Relaxed structures: Fm-3m CaS(100) on I4/mmm Sr3Ti2O7(001)

1 cell of CaS(100) on 1 of Sr3Ti2O7(001), with [01-1] along [010]; the film is strained by −3.1% and −3.1% in the plane and +1.2% along its normal. The learned potential PET-MAD placed the film on the substrate, for up to three pairs of terminations. DFT then relaxed up to 6 Å on each side of the interface, with the rest of the substrate held and the rest of the film rigid, and the same atoms of each slab alone.

The interface (7 Ca, 14 O, 7 S, 6 Sr and 4 Ti atoms), relaxed in r2SCAN+rVV10:
38
Lattice="3.896 0 0 0 3.896 0 0 0 51.2" pbc="T T F"
O 3.892 3.893 6.708
Sr 1.956 1.951 6.908
Ti 0.005 0.002 8.617
O 3.895 1.946 8.656
O 1.947 3.894 8.656
Sr 1.953 1.949 10.639
O 3.894 3.894 10.624
Ti 0 0 12.593
O 1.948 0 12.564
O 0 1.948 12.564
Sr 1.948 1.948 14.362
O 0 0 14.55
O 1.948 1.948 16.837
Sr 0 0 17.025
O 1.948 0 18.823
O 0 1.948 18.823
Ti 1.948 1.948 18.794
Sr 3.894 0 20.758
O 1.948 1.948 20.769
O 1.948 0 22.712
O 0 1.948 22.712
Ti 1.945 1.947 22.756
Sr 3.894 0 24.452
O 1.948 1.948 24.708
Ca 1.947 1.949 27.162
S 3.895 0.001 27.309
Ca 3.895 0.001 30.137
S 1.947 1.949 30.1
S 3.894 0.001 32.982
Ca 1.946 1.949 32.982
Ca 3.894 0.001 35.858
S 1.946 1.949 35.858
S 3.894 0.001 38.734
Ca 1.946 1.949 38.734
Ca 0.002 0.002 41.617
S 1.949 1.95 41.584
Ca 1.95 1.948 44.411
S 0.002 0 44.497

The strained slab of Fm-3m CaS(100) alone (7 Ca and 7 S atoms), relaxed in r2SCAN+rVV10:
14
Lattice="3.896 0 0 0 3.896 0 0 0 30.72" pbc="T T F"
S 3.893 0.002 6.718
Ca 1.945 1.95 6.815
Ca 3.892 0.003 9.602
S 1.944 1.951 9.624
S 3.892 0.004 12.48
Ca 1.944 1.952 12.48
Ca 3.892 0.004 15.356
S 1.944 1.952 15.356
S 3.892 0.004 18.232
Ca 1.944 1.952 18.232
Ca 0 0.005 21.114
S 1.947 1.953 21.082
Ca 1.947 1.951 23.909
S 3.895 0.003 23.995
